Relaxed structures from a DFT study of interstitial H at the 1/2⟨110⟩ edge dislocation in Pd (Fm-3m)

They can include metastable forms and reference structures, such as a clean host or a free molecule. Learned potentials proposed many of the starting structures, and made any amorphous part.

The host alone in the perfect supercell (Pd288), relaxed in PBEsol:
288
Lattice="21.9351 0 0 10.9675 20.1486 0 0 0 9.4982" pbc="T T T"
Pd 0 0 0
Pd 2.742 0 0
Pd 5.484 0 0
Pd 8.226 0 0
Pd 10.967 0 0
Pd 13.709 0 0
Pd 16.451 0 0
Pd 19.193 0 0
Pd 5.484 6.716 0
Pd 8.226 6.716 0
Pd 10.967 6.716 0
Pd 13.709 6.716 0
Pd 16.451 6.716 0
Pd 19.193 6.716 0
Pd 21.935 6.716 0
Pd 24.677 6.716 0
Pd 8.226 13.432 0
Pd 10.967 13.432 0
Pd 13.709 13.432 0
Pd 16.451 13.432 0
Pd 19.193 13.432 0
Pd 21.935 13.432 0
Pd 24.677 13.432 0
Pd 27.419 13.432 0
Pd 1.371 2.239 0.791
Pd 4.113 2.239 0.791
Pd 6.855 2.239 0.791
Pd 9.597 2.239 0.791
Pd 12.338 2.239 0.791
Pd 15.08 2.239 0.791
Pd 17.822 2.239 0.791
Pd 20.564 2.239 0.791
Pd 6.855 8.955 0.791
Pd 9.597 8.955 0.791
Pd 12.338 8.955 0.791
Pd 15.08 8.955 0.791
Pd 17.822 8.955 0.791
Pd 20.564 8.955 0.791
Pd 23.306 8.955 0.791
Pd 26.048 8.955 0.791
Pd 9.597 15.671 0.791
Pd 12.338 15.671 0.791
Pd 15.08 15.671 0.791
Pd 17.822 15.671 0.791
Pd 20.564 15.671 0.791
Pd 23.306 15.671 0.791
Pd 26.048 15.671 0.791
Pd 28.79 15.671 0.791
Pd 2.742 4.478 1.583
Pd 5.484 4.478 1.583
Pd 8.226 4.478 1.583
Pd 10.967 4.478 1.583
Pd 13.709 4.478 1.583
Pd 16.451 4.478 1.583
Pd 19.193 4.478 1.583
Pd 21.935 4.478 1.583
Pd 8.226 11.194 1.583
Pd 10.967 11.194 1.583
Pd 13.709 11.194 1.583
Pd 16.451 11.194 1.583
Pd 19.193 11.194 1.583
Pd 21.935 11.194 1.583
Pd 24.677 11.194 1.583
Pd 27.419 11.194 1.583
Pd 10.967 17.91 1.583
Pd 13.709 17.91 1.583
Pd 16.451 17.91 1.583
Pd 19.193 17.91 1.583
Pd 21.935 17.91 1.583
Pd 24.677 17.91 1.583
Pd 27.419 17.91 1.583
Pd 30.161 17.91 1.583
Pd 1.371 0 2.375
Pd 4.113 0 2.375
Pd 6.855 0 2.375
Pd 9.597 0 2.375
Pd 12.338 0 2.375
Pd 15.08 0 2.375
Pd 17.822 0 2.375
Pd 20.564 0 2.375
Pd 4.113 6.716 2.374
Pd 6.855 6.716 2.374
Pd 9.597 6.716 2.374
Pd 12.338 6.716 2.374
Pd 15.08 6.716 2.374
Pd 17.822 6.716 2.374
Pd 20.564 6.716 2.374
Pd 23.306 6.716 2.374
Pd 9.597 13.432 2.374
Pd 12.338 13.432 2.374
Pd 15.08 13.432 2.374
Pd 17.822 13.432 2.374
Pd 20.564 13.432 2.374
Pd 23.306 13.432 2.374
Pd 26.048 13.432 2.374
Pd 28.79 13.432 2.374
Pd 2.742 2.239 3.166
Pd 5.484 2.239 3.166
Pd 8.226 2.239 3.166
Pd 10.967 2.239 3.166
Pd 13.709 2.239 3.166
Pd 16.451 2.239 3.166
Pd 19.193 2.239 3.166
Pd 21.935 2.239 3.166
Pd 5.484 8.955 3.166
Pd 8.226 8.955 3.166
Pd 10.967 8.955 3.166
Pd 13.709 8.955 3.166
Pd 16.451 8.955 3.166
Pd 19.193 8.955 3.166
Pd 21.935 8.955 3.166
Pd 24.677 8.955 3.166
Pd 10.967 15.671 3.166
Pd 13.709 15.671 3.166
Pd 16.451 15.671 3.166
Pd 19.193 15.671 3.166
Pd 21.935 15.671 3.166
Pd 24.677 15.671 3.166
Pd 27.419 15.671 3.166
Pd 30.161 15.671 3.166
Pd 4.113 4.478 3.958
Pd 6.855 4.478 3.958
Pd 9.597 4.478 3.958
Pd 12.338 4.478 3.958
Pd 15.08 4.478 3.958
Pd 17.822 4.478 3.958
Pd 20.564 4.478 3.958
Pd 23.306 4.478 3.958
Pd 6.855 11.194 3.958
Pd 9.597 11.194 3.958
Pd 12.338 11.194 3.958
Pd 15.08 11.194 3.958
Pd 17.822 11.194 3.958
Pd 20.564 11.194 3.958
Pd 23.306 11.194 3.958
Pd 26.048 11.194 3.958
Pd 12.338 17.91 3.958
Pd 15.08 17.91 3.958
Pd 17.822 17.91 3.958
Pd 20.564 17.91 3.958
Pd 23.306 17.91 3.958
Pd 26.048 17.91 3.958
Pd 28.79 17.91 3.958
Pd 31.532 17.91 3.958
Pd 0 0 4.749
Pd 2.742 0 4.749
Pd 5.484 0 4.749
Pd 8.226 0 4.749
Pd 10.967 0 4.749
Pd 13.709 0 4.749
Pd 16.451 0 4.749
Pd 19.193 0 4.749
Pd 5.484 6.716 4.749
Pd 8.226 6.716 4.749
Pd 10.967 6.716 4.749
Pd 13.709 6.716 4.749
Pd 16.451 6.716 4.749
Pd 19.193 6.716 4.749
Pd 21.935 6.716 4.749
Pd 24.677 6.716 4.749
Pd 8.226 13.432 4.749
Pd 10.967 13.432 4.749
Pd 13.709 13.432 4.749
Pd 16.451 13.432 4.749
Pd 19.193 13.432 4.749
Pd 21.935 13.432 4.749
Pd 24.677 13.432 4.749
Pd 27.419 13.432 4.749
Pd 1.371 2.239 5.541
Pd 4.113 2.239 5.541
Pd 6.855 2.239 5.541
Pd 9.597 2.239 5.541
Pd 12.338 2.239 5.541
Pd 15.08 2.239 5.541
Pd 17.822 2.239 5.541
Pd 20.564 2.239 5.541
Pd 6.855 8.955 5.541
Pd 9.597 8.955 5.541
Pd 12.338 8.955 5.541
Pd 15.08 8.955 5.541
Pd 17.822 8.955 5.541
Pd 20.564 8.955 5.541
Pd 23.306 8.955 5.541
Pd 26.048 8.955 5.541
Pd 9.597 15.671 5.541
Pd 12.338 15.671 5.541
Pd 15.08 15.671 5.541
Pd 17.822 15.671 5.541
Pd 20.564 15.671 5.541
Pd 23.306 15.671 5.541
Pd 26.048 15.671 5.541
Pd 28.79 15.671 5.541
Pd 2.742 4.478 6.332
Pd 5.484 4.478 6.332
Pd 8.226 4.478 6.332
Pd 10.967 4.478 6.332
Pd 13.709 4.478 6.332
Pd 16.451 4.478 6.332
Pd 19.193 4.478 6.332
Pd 21.935 4.478 6.332
Pd 8.226 11.194 6.332
Pd 10.967 11.194 6.332
Pd 13.709 11.194 6.332
Pd 16.451 11.194 6.332
Pd 19.193 11.194 6.332
Pd 21.935 11.194 6.332
Pd 24.677 11.194 6.332
Pd 27.419 11.194 6.332
Pd 10.967 17.91 6.332
Pd 13.709 17.91 6.332
Pd 16.451 17.91 6.332
Pd 19.193 17.91 6.332
Pd 21.935 17.91 6.332
Pd 24.677 17.91 6.332
Pd 27.419 17.91 6.332
Pd 30.161 17.91 6.332
Pd 1.371 0 7.124
Pd 4.113 0 7.124
Pd 6.855 0 7.124
Pd 9.597 0 7.124
Pd 12.338 0 7.124
Pd 15.08 0 7.124
Pd 17.822 0 7.124
Pd 20.564 0 7.124
Pd 4.113 6.716 7.124
Pd 6.855 6.716 7.124
Pd 9.597 6.716 7.124
Pd 12.338 6.716 7.124
Pd 15.08 6.716 7.124
Pd 17.822 6.716 7.124
Pd 20.564 6.716 7.124
Pd 23.306 6.716 7.124
Pd 9.597 13.432 7.124
Pd 12.338 13.432 7.124
Pd 15.08 13.432 7.124
Pd 17.822 13.432 7.124
Pd 20.564 13.432 7.124
Pd 23.306 13.432 7.124
Pd 26.048 13.432 7.124
Pd 28.79 13.432 7.124
Pd 2.742 2.239 7.915
Pd 5.484 2.239 7.915
Pd 8.226 2.239 7.915
Pd 10.967 2.239 7.915
Pd 13.709 2.239 7.915
Pd 16.451 2.239 7.915
Pd 19.193 2.239 7.915
Pd 21.935 2.239 7.915
Pd 5.484 8.955 7.915
Pd 8.226 8.955 7.915
Pd 10.967 8.955 7.915
Pd 13.709 8.955 7.915
Pd 16.451 8.955 7.915
Pd 19.193 8.955 7.915
Pd 21.935 8.955 7.915
Pd 24.677 8.955 7.915
Pd 10.967 15.671 7.915
Pd 13.709 15.671 7.915
Pd 16.451 15.671 7.915
Pd 19.193 15.671 7.915
Pd 21.935 15.671 7.915
Pd 24.677 15.671 7.915
Pd 27.419 15.671 7.915
Pd 30.161 15.671 7.915
Pd 4.113 4.478 8.707
Pd 6.855 4.478 8.707
Pd 9.597 4.478 8.707
Pd 12.338 4.478 8.707
Pd 15.08 4.478 8.707
Pd 17.822 4.478 8.707
Pd 20.564 4.478 8.707
Pd 23.306 4.478 8.707
Pd 6.855 11.194 8.707
Pd 9.597 11.194 8.707
Pd 12.338 11.194 8.707
Pd 15.08 11.194 8.707
Pd 17.822 11.194 8.707
Pd 20.564 11.194 8.707
Pd 23.306 11.194 8.707
Pd 26.048 11.194 8.707
Pd 12.338 17.91 8.707
Pd 15.08 17.91 8.707
Pd 17.822 17.91 8.707
Pd 20.564 17.91 8.707
Pd 23.306 17.91 8.707
Pd 26.048 17.91 8.707
Pd 28.79 17.91 8.707
Pd 31.532 17.91 8.707

The defect in the perfect supercell (HPd288), relaxed in PBEsol with the first 44 atoms held:
289
Lattice="21.9351 0 0 10.9675 20.1486 0 0 0 9.4982" pbc="T T T"
Pd 8.226 0 0
Pd 8.226 6.716 0
Pd 16.451 13.432 0
Pd 19.193 13.432 0
Pd 21.935 13.432 0
Pd 6.855 8.955 0.792
Pd 9.597 8.955 0.792
Pd 17.822 15.671 0.792
Pd 20.564 15.671 0.792
Pd 8.226 4.478 1.583
Pd 13.709 11.194 1.583
Pd 24.677 11.194 1.583
Pd 19.193 17.91 1.583
Pd 6.855 6.716 2.375
Pd 9.597 6.716 2.375
Pd 17.822 13.432 2.375
Pd 20.564 13.432 2.375
Pd 8.226 2.239 3.166
Pd 5.484 8.955 3.166
Pd 8.226 8.955 3.166
Pd 10.968 8.955 3.166
Pd 19.193 15.671 3.166
Pd 8.226 0 4.749
Pd 8.226 6.716 4.749
Pd 16.451 13.432 4.749
Pd 19.193 13.432 4.749
Pd 21.935 13.432 4.749
Pd 6.855 8.955 5.541
Pd 9.597 8.955 5.541
Pd 17.822 15.671 5.541
Pd 20.564 15.671 5.541
Pd 8.226 4.478 6.332
Pd 13.709 11.194 6.332
Pd 24.677 11.194 6.332
Pd 19.193 17.91 6.332
Pd 6.855 6.716 7.124
Pd 9.597 6.716 7.124
Pd 17.822 13.432 7.124
Pd 20.564 13.432 7.124
Pd 8.226 2.239 7.915
Pd 5.484 8.955 7.915
Pd 8.226 8.955 7.915
Pd 10.968 8.955 7.915
Pd 19.193 15.671 7.915
Pd 0.006 0 0.004
Pd 2.746 0 -0.001
Pd 5.486 0 0
Pd 10.966 0 0
Pd 13.706 0 0
Pd 16.445 0 0.004
Pd 5.485 6.717 0
Pd 10.967 6.717 0.001
Pd 13.708 6.718 0
Pd 24.679 6.718 0
Pd 8.226 13.43 0.003
Pd 10.968 13.431 0.002
Pd 13.709 13.433 0
Pd 24.677 13.433 0
Pd 27.419 13.431 0.002
Pd 30.161 20.144 0.014
Pd 1.378 2.24 0.792
Pd 4.117 2.24 0.792
Pd 6.856 2.239 0.792
Pd 9.596 2.239 0.792
Pd 12.335 2.239 0.792
Pd 15.074 2.24 0.792
Pd 17.817 2.24 0.791
Pd 20.57 2.24 0.791
Pd 12.338 8.955 0.792
Pd 15.08 8.956 0.791
Pd 17.822 8.957 0.789
Pd 20.564 8.957 0.789
Pd 23.307 8.956 0.791
Pd 26.049 8.955 0.792
Pd 9.597 15.668 0.797
Pd 12.339 15.671 0.792
Pd 15.081 15.671 0.791
Pd 23.305 15.671 0.791
Pd 26.047 15.671 0.792
Pd 28.79 15.668 0.797
Pd 2.744 4.479 1.583
Pd 5.485 4.478 1.584
Pd 10.967 4.478 1.584
Pd 13.708 4.478 1.584
Pd 16.45 4.479 1.58
Pd 19.194 4.481 1.575
Pd 21.937 4.479 1.58
Pd 8.226 11.193 1.584
Pd 10.967 11.193 1.584
Pd 16.451 11.194 1.582
Pd 19.193 11.195 1.582
Pd 21.935 11.194 1.582
Pd 27.419 11.193 1.584
Pd 10.969 17.908 1.585
Pd 13.712 17.909 1.582
Pd 16.453 17.909 1.582
Pd 21.934 17.909 1.582
Pd 24.675 17.909 1.582
Pd 27.417 17.908 1.586
Pd 30.161 17.907 1.59
Pd 1.378 -0.001 2.374
Pd 4.117 -0.001 2.374
Pd 6.856 0 2.374
Pd 9.596 0 2.374
Pd 12.335 -0.001 2.374
Pd 15.074 -0.001 2.374
Pd 17.817 -0.001 2.374
Pd 20.57 -0.001 2.374
Pd 4.114 6.717 2.375
Pd 12.338 6.717 2.375
Pd 15.08 6.717 2.374
Pd 17.822 6.72 2.369
Pd 20.565 6.72 2.369
Pd 23.307 6.717 2.374
Pd 9.597 13.43 2.377
Pd 12.339 13.431 2.375
Pd 15.081 13.432 2.374
Pd 23.305 13.432 2.374
Pd 26.047 13.431 2.375
Pd 28.79 13.43 2.377
Pd 2.746 2.239 3.166
Pd 5.486 2.239 3.166
Pd 10.966 2.239 3.166
Pd 13.706 2.239 3.166
Pd 16.446 2.239 3.162
Pd 19.194 2.243 3.151
Pd 21.941 2.239 3.162
Pd 13.709 8.955 3.166
Pd 16.451 8.956 3.164
Pd 19.193 8.957 3.163
Pd 21.935 8.956 3.164
Pd 24.677 8.955 3.166
Pd 10.97 15.667 3.168
Pd 13.711 15.669 3.165
Pd 16.452 15.67 3.166
Pd 21.934 15.67 3.166
Pd 24.675 15.67 3.166
Pd 27.417 15.667 3.168
Pd 30.161 15.667 3.171
Pd 4.114 4.478 3.958
Pd 6.856 4.478 3.958
Pd 9.597 4.478 3.958
Pd 12.338 4.478 3.958
Pd 15.08 4.477 3.957
Pd 17.823 4.483 3.95
Pd 20.564 4.483 3.95
Pd 23.307 4.478 3.957
Pd 6.855 11.192 3.959
Pd 9.597 11.192 3.959
Pd 12.339 11.193 3.958
Pd 15.08 11.194 3.957
Pd 17.822 11.194 3.956
Pd 20.564 11.194 3.956
Pd 23.306 11.194 3.957
Pd 26.048 11.193 3.958
Pd 12.343 17.905 3.957
Pd 15.083 17.908 3.957
Pd 17.823 17.909 3.957
Pd 20.563 17.909 3.957
Pd 23.303 17.908 3.957
Pd 26.043 17.906 3.957
Pd 28.786 17.903 3.96
Pd 31.536 17.903 3.96
Pd 2.749 -0.001 4.749
Pd 5.487 -0.001 4.748
Pd 10.965 -0.001 4.749
Pd 13.703 -0.001 4.749
Pd 5.484 6.717 4.749
Pd 10.968 6.716 4.749
Pd 13.71 6.716 4.749
Pd 16.451 6.718 4.747
Pd 19.194 6.722 4.744
Pd 21.935 6.718 4.747
Pd 24.677 6.716 4.749
Pd 13.71 13.431 4.749
Pd 24.676 13.431 4.749
Pd 10.983 20.142 4.743
Pd 27.405 20.143 4.744
Pd 30.161 20.132 4.73
Pd 8.226 13.429 4.752
Pd 10.968 13.43 4.751
Pd 27.418 13.43 4.751
Pd 1.38 2.239 5.54
Pd 4.118 2.239 5.54
Pd 6.856 2.239 5.54
Pd 9.596 2.239 5.541
Pd 12.334 2.239 5.541
Pd 15.072 2.239 5.54
Pd 17.803 2.254 5.529
Pd 20.584 2.254 5.528
Pd 12.339 8.955 5.54
Pd 15.08 8.956 5.54
Pd 17.822 8.958 5.538
Pd 20.565 8.958 5.538
Pd 23.306 8.956 5.539
Pd 26.048 8.955 5.54
Pd 9.598 15.665 5.543
Pd 12.341 15.667 5.541
Pd 15.081 15.67 5.541
Pd 23.305 15.67 5.541
Pd 26.046 15.668 5.541
Pd 28.788 15.665 5.543
H 19.196 1.117 6.332
Pd 2.744 4.479 6.332
Pd 5.485 4.478 6.332
Pd 10.967 4.478 6.332
Pd 13.708 4.479 6.332
Pd 16.448 4.484 6.332
Pd 19.194 4.493 6.328
Pd 21.939 4.483 6.331
Pd 8.226 11.192 6.333
Pd 10.968 11.192 6.333
Pd 16.451 11.195 6.331
Pd 19.193 11.195 6.331
Pd 21.935 11.195 6.331
Pd 27.419 11.193 6.333
Pd 10.972 17.903 6.332
Pd 13.712 17.909 6.332
Pd 16.452 17.909 6.332
Pd 21.934 17.909 6.332
Pd 24.675 17.909 6.332
Pd 27.415 17.903 6.332
Pd 30.161 17.893 6.336
Pd 1.38 0 7.123
Pd 4.118 0 7.123
Pd 6.856 0 7.123
Pd 9.595 0 7.124
Pd 12.334 0 7.123
Pd 15.072 0 7.123
Pd 4.114 6.717 7.124
Pd 12.338 6.717 7.124
Pd 15.079 6.72 7.123
Pd 17.821 6.722 7.121
Pd 20.566 6.722 7.121
Pd 23.308 6.72 7.123
Pd 9.597 13.429 7.126
Pd 12.338 13.431 7.125
Pd 15.08 13.433 7.124
Pd 23.306 13.433 7.124
Pd 26.048 13.431 7.125
Pd 28.789 13.429 7.126
Pd 28.771 20.133 7.135
Pd 31.552 20.133 7.135
Pd 2.749 2.24 7.915
Pd 5.487 2.239 7.916
Pd 10.965 2.239 7.916
Pd 13.703 2.24 7.915
Pd 16.438 2.244 7.92
Pd 21.95 2.244 7.919
Pd 19.194 2.255 7.933
Pd 13.709 8.956 7.915
Pd 16.451 8.958 7.914
Pd 19.193 8.958 7.913
Pd 21.936 8.958 7.914
Pd 24.678 8.956 7.915
Pd 10.967 15.669 7.917
Pd 13.709 15.671 7.915
Pd 16.451 15.671 7.915
Pd 21.935 15.671 7.915
Pd 24.677 15.671 7.916
Pd 27.419 15.669 7.918
Pd 30.161 15.665 7.92
Pd 4.116 4.479 8.707
Pd 6.856 4.478 8.707
Pd 9.596 4.478 8.707
Pd 12.336 4.479 8.707
Pd 15.076 4.482 8.707
Pd 17.819 4.484 8.704
Pd 20.569 4.484 8.704
Pd 23.311 4.482 8.707
Pd 6.855 11.192 8.708
Pd 9.597 11.193 8.708
Pd 12.338 11.194 8.707
Pd 15.08 11.195 8.706
Pd 17.822 11.195 8.706
Pd 20.564 11.195 8.706
Pd 23.306 11.195 8.706
Pd 26.048 11.194 8.707
Pd 12.339 17.91 8.707
Pd 15.081 17.91 8.706
Pd 17.823 17.909 8.706
Pd 20.564 17.909 8.706
Pd 23.305 17.909 8.706
Pd 26.047 17.91 8.707
Pd 28.79 17.904 8.713
Pd 31.532 17.904 8.713
Pd 16.45 6.72 9.497
Pd 19.194 6.72 9.494
Pd 21.937 6.72 9.496

The defect in the perfect supercell (HPd288), relaxed in PBEsol with the first 48 atoms held:
289
Lattice="21.9351 0 0 10.9675 20.1486 0 0 0 9.4982" pbc="T T T"
Pd 5.484 6.716 0
Pd 8.226 6.716 0
Pd 16.451 13.432 0
Pd 19.193 13.432 0
Pd 6.855 2.239 0.792
Pd 9.597 8.955 0.792
Pd 12.339 8.955 0.792
Pd 23.306 8.955 0.792
Pd 26.048 8.955 0.792
Pd 17.822 15.671 0.792
Pd 16.451 11.194 1.583
Pd 19.193 11.194 1.583
Pd 6.855 0 2.375
Pd 4.113 6.716 2.375
Pd 6.855 6.716 2.375
Pd 9.597 6.716 2.375
Pd 17.822 13.432 2.375
Pd 10.968 8.955 3.166
Pd 24.677 8.955 3.166
Pd 6.855 4.478 3.958
Pd 15.08 11.194 3.958
Pd 17.822 11.194 3.958
Pd 20.564 11.194 3.958
Pd 17.822 17.91 3.958
Pd 5.484 6.716 4.749
Pd 8.226 6.716 4.749
Pd 16.451 13.432 4.749
Pd 19.193 13.432 4.749
Pd 6.855 2.239 5.541
Pd 9.597 8.955 5.541
Pd 12.339 8.955 5.541
Pd 23.306 8.955 5.541
Pd 26.048 8.955 5.541
Pd 17.822 15.671 5.541
Pd 16.451 11.194 6.332
Pd 19.193 11.194 6.332
Pd 6.855 0 7.124
Pd 4.113 6.716 7.124
Pd 6.855 6.716 7.124
Pd 9.597 6.716 7.124
Pd 17.822 13.432 7.124
Pd 10.968 8.955 7.915
Pd 24.677 8.955 7.915
Pd 6.855 4.478 8.707
Pd 15.08 11.194 8.707
Pd 17.822 11.194 8.707
Pd 20.564 11.194 8.707
Pd 17.822 17.91 8.707
Pd 0.01 -0.001 0.004
Pd 2.747 0 0.002
Pd 5.486 0 0.001
Pd 8.224 0 0.001
Pd 10.962 0 0.003
Pd 13.7 -0.002 0.005
Pd 10.967 6.717 0.001
Pd 13.709 6.716 -0.001
Pd 21.936 6.716 -0.001
Pd 24.678 6.717 0.001
Pd 8.226 13.429 0.006
Pd 10.969 13.431 0
Pd 13.71 13.432 0
Pd 21.934 13.432 0
Pd 24.675 13.431 0.001
Pd 27.418 13.429 0.006
Pd 1.374 2.239 0.794
Pd 4.115 2.24 0.794
Pd 9.595 2.239 0.794
Pd 12.336 2.238 0.795
Pd 15.08 2.237 0.789
Pd 20.565 2.238 0.789
Pd 17.823 2.253 0.772
Pd 6.855 8.953 0.793
Pd 15.081 8.955 0.791
Pd 17.823 8.956 0.79
Pd 20.564 8.956 0.791
Pd 9.6 15.666 0.794
Pd 12.341 15.67 0.791
Pd 15.082 15.67 0.791
Pd 20.562 15.67 0.791
Pd 23.303 15.669 0.792
Pd 26.043 15.666 0.795
Pd 28.789 15.667 0.8
Pd 2.743 4.478 1.584
Pd 5.484 4.478 1.584
Pd 8.226 4.478 1.584
Pd 10.967 4.478 1.585
Pd 13.71 4.476 1.583
Pd 16.452 4.481 1.578
Pd 19.194 4.482 1.577
Pd 21.935 4.477 1.582
Pd 8.226 11.189 1.586
Pd 10.969 11.192 1.583
Pd 13.71 11.194 1.583
Pd 21.934 11.193 1.583
Pd 24.675 11.191 1.583
Pd 27.418 11.189 1.586
Pd 10.973 17.907 1.584
Pd 13.713 17.909 1.583
Pd 16.452 17.909 1.583
Pd 19.192 17.909 1.583
Pd 21.931 17.908 1.583
Pd 24.671 17.906 1.585
Pd 27.411 17.903 1.583
Pd 30.168 17.903 1.582
Pd 17.823 0.024 2.303
Pd 1.379 -0.001 2.376
Pd 4.117 0 2.375
Pd 9.593 0 2.375
Pd 12.331 -0.002 2.377
Pd 20.576 -0.002 2.37
Pd 12.339 6.716 2.375
Pd 15.081 6.718 2.373
Pd 17.823 6.719 2.372
Pd 20.565 6.718 2.373
Pd 23.306 6.716 2.374
Pd 9.601 13.423 2.376
Pd 12.341 13.431 2.375
Pd 15.081 13.432 2.375
Pd 20.563 13.432 2.375
Pd 23.304 13.431 2.375
Pd 26.043 13.423 2.376
Pd 28.79 13.422 2.379
Pd 26.037 20.146 2.372
Pd 2.745 2.239 3.168
Pd 5.485 2.239 3.167
Pd 8.225 2.239 3.167
Pd 10.965 2.239 3.168
Pd 13.707 2.238 3.167
Pd 16.448 2.248 3.161
Pd 19.196 2.249 3.161
Pd 21.938 2.239 3.166
Pd 5.484 8.952 3.167
Pd 8.226 8.952 3.167
Pd 13.71 8.955 3.166
Pd 16.451 8.957 3.165
Pd 19.194 8.957 3.165
Pd 21.935 8.956 3.166
Pd 27.41 15.649 3.167
Pd 30.169 15.649 3.167
Pd 10.972 15.666 3.167
Pd 13.711 15.67 3.166
Pd 16.452 15.671 3.166
Pd 19.192 15.67 3.166
Pd 21.933 15.669 3.166
Pd 24.673 15.666 3.168
Pd 4.114 4.478 3.958
Pd 9.596 4.478 3.959
Pd 12.338 4.478 3.958
Pd 15.079 4.482 3.956
Pd 17.823 4.483 3.953
Pd 20.567 4.483 3.955
Pd 23.307 4.478 3.958
Pd 6.855 11.187 3.961
Pd 9.597 11.19 3.959
Pd 12.339 11.194 3.958
Pd 23.306 11.193 3.958
Pd 26.047 11.19 3.96
Pd 28.79 17.831 3.962
Pd 12.345 17.908 3.958
Pd 15.083 17.909 3.957
Pd 20.561 17.909 3.958
Pd 23.299 17.907 3.958
Pd 26.037 17.903 3.959
Pd 31.542 17.903 3.958
H 28.787 19.589 3.961
Pd 5.487 0 4.75
Pd 8.223 0 4.75
Pd 10.968 6.717 4.749
Pd 13.709 6.718 4.748
Pd 16.452 6.72 4.746
Pd 19.194 6.72 4.746
Pd 21.936 6.718 4.748
Pd 24.677 6.717 4.749
Pd 13.709 13.433 4.749
Pd 21.935 13.432 4.75
Pd 0.025 0.001 4.751
Pd 2.753 0 4.75
Pd 10.956 0 4.751
Pd 13.684 0.002 4.753
Pd 16.385 0.026 4.785
Pd 19.259 0.025 4.782
Pd 8.226 13.423 4.754
Pd 10.967 13.431 4.751
Pd 24.677 13.431 4.751
Pd 27.418 13.423 4.754
Pd 1.38 2.242 5.543
Pd 4.117 2.24 5.542
Pd 9.593 2.24 5.543
Pd 12.33 2.242 5.544
Pd 17.823 2.25 5.537
Pd 15.065 2.255 5.545
Pd 20.58 2.255 5.544
Pd 6.855 8.952 5.542
Pd 15.08 8.956 5.54
Pd 17.823 8.957 5.54
Pd 20.565 8.957 5.54
Pd 9.595 15.669 5.544
Pd 12.338 15.671 5.541
Pd 15.081 15.671 5.541
Pd 20.563 15.67 5.541
Pd 23.305 15.671 5.542
Pd 26.048 15.668 5.544
Pd 28.79 15.65 5.556
Pd 2.745 4.479 6.333
Pd 5.485 4.478 6.333
Pd 8.225 4.478 6.333
Pd 10.965 4.479 6.334
Pd 13.704 4.484 6.334
Pd 16.45 4.484 6.328
Pd 19.196 4.484 6.327
Pd 21.941 4.484 6.334
Pd 8.226 11.19 6.336
Pd 10.968 11.194 6.333
Pd 13.709 11.194 6.332
Pd 21.935 11.194 6.333
Pd 24.677 11.193 6.333
Pd 27.419 11.19 6.336
Pd 10.971 17.91 6.333
Pd 13.712 17.91 6.332
Pd 16.452 17.909 6.332
Pd 19.192 17.909 6.332
Pd 21.932 17.909 6.333
Pd 24.673 17.91 6.334
Pd 27.415 17.904 6.345
Pd 30.164 17.905 6.344
Pd 1.382 0.001 7.127
Pd 4.117 0 7.125
Pd 9.592 0 7.126
Pd 12.328 0.001 7.128
Pd 15.061 0.002 7.135
Pd 17.823 0 7.126
Pd 20.583 0.002 7.133
Pd 12.338 6.718 7.124
Pd 15.08 6.719 7.123
Pd 17.823 6.72 7.12
Pd 20.565 6.719 7.122
Pd 23.308 6.718 7.124
Pd 9.596 13.431 7.127
Pd 12.338 13.433 7.124
Pd 15.08 13.432 7.123
Pd 20.564 13.432 7.123
Pd 23.306 13.432 7.124
Pd 26.048 13.431 7.127
Pd 28.79 13.424 7.133
Pd 2.747 2.241 7.918
Pd 5.486 2.24 7.917
Pd 8.224 2.24 7.917
Pd 10.963 2.24 7.919
Pd 13.703 2.241 7.919
Pd 16.449 2.241 7.906
Pd 19.197 2.241 7.905
Pd 21.943 2.242 7.918
Pd 5.484 8.953 7.917
Pd 8.226 8.953 7.916
Pd 13.71 8.956 7.915
Pd 16.451 8.957 7.914
Pd 19.194 8.957 7.914
Pd 21.935 8.956 7.915
Pd 10.968 15.671 7.916
Pd 13.71 15.671 7.915
Pd 16.452 15.671 7.915
Pd 19.192 15.671 7.915
Pd 21.934 15.67 7.915
Pd 24.676 15.67 7.917
Pd 27.418 15.667 7.925
Pd 30.161 15.667 7.924
Pd 4.115 4.479 8.708
Pd 9.595 4.478 8.709
Pd 12.337 4.479 8.709
Pd 15.08 4.478 8.704
Pd 17.823 4.483 8.697
Pd 20.566 4.478 8.704
Pd 23.309 4.479 8.708
Pd 6.855 11.19 8.711
Pd 9.597 11.193 8.708
Pd 12.339 11.194 8.707
Pd 23.305 11.193 8.707
Pd 26.047 11.192 8.709
Pd 12.342 17.909 8.707
Pd 15.082 17.909 8.707
Pd 20.562 17.909 8.707
Pd 23.302 17.908 8.708
Pd 26.042 17.907 8.711
Pd 28.79 17.909 8.714
Pd 31.537 17.908 8.71
Pd 16.441 0 9.483
Pd 19.204 0.001 9.482
Pd 16.452 6.718 9.495
Pd 19.194 6.718 9.495
